Relaxed structures from a DFT study of Cl on O's site next to Mg on Zr's site in ZrO2 (P21/c); at a 3-fold site of O

They can include metastable forms, forms that only their symmetry keeps from distorting, and reference structures, such as a clean host or a free molecule. Many lattices were held, and may come from another functional. Learned potentials proposed many of the starting structures, and made any amorphous part.

A supercell with the defect (1 Cl, 1 Mg, 47 O and 23 Zr atoms, charge +3), relaxed in HSE06:
72
Lattice="-6.0151 5.2249 5.2704 -6.0151 -5.2249 5.2704 3.43 0 10.5114" pbc="T T T"
O -3.499 0.934 3.433
Zr -1.813 -0.168 3.738
Zr -4.689 -2.839 4.176
Zr -4.665 2.412 4.217
O -2.977 -1.735 4.49
O -1.086 1.315 5.128
O -5.826 -1.284 5.378
O -0.757 -1.198 5.413
O -5.765 3.949 5.395
O -3.937 -3.526 6.082
O -3.907 1.681 6.148
Zr -2.156 2.788 6.314
Zr -2.266 -2.363 6.388
Zr -5.209 0.139 6.74
Zr 0.066 0.204 6.742
O -3.432 -0.872 7.173
O -6.677 -3.829 7.778
O -6.682 1.319 7.771
O -1.473 1.291 7.759
O -1.027 -1.387 8.007
O -6.198 -1.305 8.018
O -6.336 3.973 7.977
Cl -3.971 2.377 8.484
O 0.844 0.879 8.65
O -9.443 0.952 8.674
O -4.389 -4.407 8.775
O -4.327 0.888 8.906
Zr -2.482 -0.327 9.025
Zr -7.758 -0.198 9.012
Zr 2.543 -0.205 8.989
Zr -5.532 -2.811 9.417
Mg -6.234 2.589 9.388
O -3.782 -1.734 9.709
O -8.994 -1.677 9.811
O -4.152 3.168 9.864
O -2.007 1.295 10.389
O -6.634 -1.308 10.616
O -1.45 -1.268 10.64
O -6.989 1.247 10.583
O -4.767 -3.493 11.332
O 0.346 1.728 11.271
Zr -3.063 -2.389 11.623
Zr -2.857 2.88 11.735
Zr -6.097 0.075 12.107
Zr -11.174 0.202 12.089
Zr -0.808 0.205 12.06
O -4.248 -0.777 12.242
O -4.256 4.195 12.3
O 0.81 -0.935 12.376
O -9.435 -0.929 12.486
O -2.359 -3.887 13.031
O -2.369 1.379 13.033
O -7.599 1.311 13.122
O -7.071 -1.338 13.246
O -1.983 -1.324 13.275
O -1.867 3.9 13.273
O -5.113 1.09 13.673
Zr -3.51 -0.181 14.203
Zr -8.613 -0.039 14.247
Zr -6.362 -2.878 14.657
Zr -6.325 2.406 14.693
O -4.749 -1.637 14.954
O -4.668 3.556 15.018
O -2.795 1.257 15.64
O -2.841 -3.964 15.657
O -7.928 1.33 15.704
O -7.622 -1.227 15.854
O -5.541 1.634 16.487
Zr -3.955 -2.393 16.879
Zr -3.91 2.857 16.898
Zr -6.778 0.27 17.332
O -5.136 -0.935 17.672

A supercell with the defect (1 Cl, 1 Mg, 47 O and 23 Zr atoms, charge +3), relaxed in PBEsol:
72
Lattice="-6.0151 5.2249 5.2704 -6.0151 -5.2249 5.2704 3.43 0 10.5114" pbc="T T T"
O -3.506 0.922 3.45
Zr -1.813 -0.195 3.742
Zr -4.706 -2.845 4.177
Zr -4.671 2.413 4.202
O -2.994 -1.735 4.493
O -1.091 1.299 5.132
O -5.828 -1.283 5.378
O -0.745 -1.218 5.405
O -5.762 3.951 5.387
O -3.944 -3.53 6.091
O -3.904 1.691 6.165
Zr -2.119 2.78 6.312
Zr -2.265 -2.367 6.392
Zr 0.064 0.192 6.738
Zr -5.219 0.143 6.755
O -3.44 -0.87 7.168
O -6.695 -3.829 7.785
O -6.702 1.317 7.768
O -1.468 1.282 7.759
O -1.034 -1.386 8.003
O -6.196 -1.309 8.022
O -6.33 3.965 7.974
Cl -3.948 2.453 8.331
O -9.454 0.94 8.696
O 0.845 0.86 8.656
O -4.394 -4.406 8.775
O -4.333 0.933 8.873
Zr -2.504 -0.309 9.022
Zr -7.756 -0.198 9.02
Zr 2.549 -0.223 8.987
Zr -5.536 -2.819 9.416
Mg -6.151 2.566 9.396
O -3.798 -1.723 9.709
O -8.985 -1.691 9.805
O -4.055 3.272 9.798
O -2.011 1.298 10.389
O -6.621 -1.309 10.62
O -1.457 -1.264 10.64
O -6.991 1.243 10.588
O -4.775 -3.487 11.343
O 0.34 1.731 11.282
Zr -3.069 -2.376 11.631
Zr -2.841 2.879 11.703
Zr -6.108 0.086 12.122
Zr -11.202 0.216 12.084
Zr -0.818 0.207 12.061
O -4.25 -0.763 12.242
O -4.252 4.189 12.278
O 0.81 -0.932 12.37
O -9.452 -0.938 12.473
O -2.374 -3.883 13.04
O -2.38 1.384 13.034
O -7.619 1.306 13.13
O -7.085 -1.347 13.249
O -1.981 -1.323 13.275
O -1.857 3.898 13.268
O -5.128 1.075 13.706
Zr -3.508 -0.184 14.214
Zr -8.628 -0.066 14.282
Zr -6.359 -2.89 14.653
Zr -6.353 2.404 14.696
O -4.74 -1.655 14.943
O -4.674 3.542 15.005
O -2.796 1.261 15.646
O -2.858 -3.969 15.665
O -7.955 1.326 15.714
O -7.567 -1.22 15.867
O -5.56 1.653 16.506
Zr -3.957 -2.387 16.884
Zr -3.908 2.855 16.897
Zr -6.789 0.278 17.338
O -5.134 -0.922 17.666

A supercell with the defect (1 Cl, 1 Mg, 47 O and 23 Zr atoms, charge +3), relaxed in RPBE:
72
Lattice="-6.0151 5.2249 5.2704 -6.0151 -5.2249 5.2704 3.43 0 10.5114" pbc="T T T"
O -3.509 0.915 3.461
Zr -1.811 -0.192 3.746
Zr -4.703 -2.839 4.176
Zr -4.667 2.417 4.2
O -2.983 -1.747 4.482
O -1.1 1.301 5.13
O -5.816 -1.279 5.372
O -0.734 -1.219 5.406
O -5.751 3.953 5.389
O -3.95 -3.523 6.116
O -3.9 1.689 6.167
Zr -2.119 2.786 6.309
Zr -2.262 -2.368 6.398
Zr -5.215 0.146 6.747
Zr 0.062 0.194 6.739
O -3.43 -0.853 7.152
O -6.705 -3.831 7.784
O -6.71 1.319 7.772
O -1.48 1.289 7.76
O -1.022 -1.381 8.001
O -6.185 -1.312 8.014
O -6.325 3.96 7.976
Cl -3.957 2.428 8.384
O -9.459 0.937 8.702
O 0.837 0.862 8.673
O -4.416 -4.443 8.813
O -4.37 0.907 8.931
Zr -2.504 -0.309 9.024
Zr -7.752 -0.191 9.017
Zr 2.545 -0.214 8.991
Zr -5.536 -2.818 9.41
Mg -6.165 2.567 9.396
O -3.779 -1.755 9.676
O -8.982 -1.685 9.795
O -4.108 3.262 9.839
O -2.029 1.295 10.391
O -6.606 -1.302 10.608
O -1.442 -1.267 10.636
O -6.997 1.251 10.587
O 0.336 1.741 11.291
O -4.79 -3.462 11.37
Zr -3.071 -2.379 11.632
Zr -2.865 2.866 11.712
Zr -6.092 0.1 12.106
Zr -11.197 0.207 12.087
Zr -0.817 0.207 12.055
O -4.221 -0.72 12.192
O -4.262 4.191 12.278
O 0.807 -0.937 12.362
O -9.439 -0.935 12.465
O -2.385 -3.883 13.038
O -2.379 1.384 13.038
O -7.624 1.31 13.134
O -7.06 -1.339 13.242
O -1.975 -1.324 13.276
O -1.855 3.898 13.264
O -5.101 1.122 13.661
Zr -3.507 -0.169 14.206
Zr -8.631 -0.07 14.282
Zr -6.366 -2.879 14.652
Zr -6.349 2.404 14.691
O -4.745 -1.638 14.921
O -4.673 3.547 15.003
O -2.807 1.266 15.644
O -2.866 -3.964 15.666
O -7.962 1.321 15.717
O -7.581 -1.233 15.86
O -5.55 1.628 16.493
Zr -3.953 -2.387 16.882
Zr -3.911 2.852 16.898
Zr -6.794 0.267 17.334
O -5.134 -0.924 17.656

A supercell with the defect (1 Cl, 1 Mg, 47 O and 23 Zr atoms, charge +3), relaxed in r2SCAN:
72
Lattice="-6.0151 5.2249 5.2704 -6.0151 -5.2249 5.2704 3.43 0 10.5114" pbc="T T T"
O -3.501 0.925 3.445
Zr -1.809 -0.179 3.743
Zr -4.697 -2.836 4.174
Zr -4.663 2.416 4.205
O -2.984 -1.736 4.487
O -1.093 1.309 5.13
O -5.822 -1.281 5.375
O -0.744 -1.212 5.405
O -5.757 3.95 5.392
O -3.945 -3.523 6.101
O -3.904 1.685 6.154
Zr -2.14 2.787 6.315
Zr -2.263 -2.369 6.393
Zr -5.209 0.141 6.742
Zr 0.062 0.196 6.737
O -3.431 -0.862 7.164
O -6.691 -3.832 7.782
O -6.691 1.322 7.776
O -1.479 1.288 7.759
O -1.023 -1.384 8.002
O -6.19 -1.307 8.016
O -6.327 3.963 7.979
Cl -3.966 2.399 8.44
O -9.451 0.946 8.687
O 0.837 0.868 8.663
O -4.405 -4.428 8.8
O -4.345 0.9 8.916
Zr -2.49 -0.317 9.025
Zr -7.753 -0.192 9.013
Zr 2.543 -0.207 8.991
Zr -5.535 -2.811 9.414
Mg -6.195 2.583 9.391
O -3.783 -1.741 9.694
O -8.987 -1.681 9.801
O -4.131 3.216 9.848
O -2.021 1.295 10.389
O -6.622 -1.304 10.613
O -1.444 -1.269 10.637
O -6.991 1.256 10.581
O 0.339 1.735 11.281
O -4.781 -3.474 11.354
Zr -3.068 -2.387 11.63
Zr -2.863 2.867 11.724
Zr -6.095 0.089 12.104
Zr -11.184 0.201 12.088
Zr -0.811 0.202 12.057
O -4.237 -0.752 12.22
O -4.257 4.198 12.285
O 0.811 -0.938 12.368
O -9.435 -0.928 12.473
O -2.373 -3.885 13.035
O -2.372 1.379 13.037
O -7.613 1.309 13.129
O -7.067 -1.339 13.244
O -1.978 -1.322 13.275
O -1.862 3.899 13.267
O -5.106 1.108 13.666
Zr -3.508 -0.173 14.207
Zr -8.625 -0.057 14.268
Zr -6.366 -2.875 14.652
Zr -6.338 2.406 14.692
O -4.747 -1.638 14.938
O -4.669 3.549 15.009
O -2.802 1.263 15.643
O -2.855 -3.963 15.662
O -7.947 1.324 15.711
O -7.603 -1.235 15.857
O -5.547 1.631 16.491
Zr -3.954 -2.394 16.882
Zr -3.907 2.85 16.899
Zr -6.788 0.266 17.333
O -5.134 -0.928 17.664
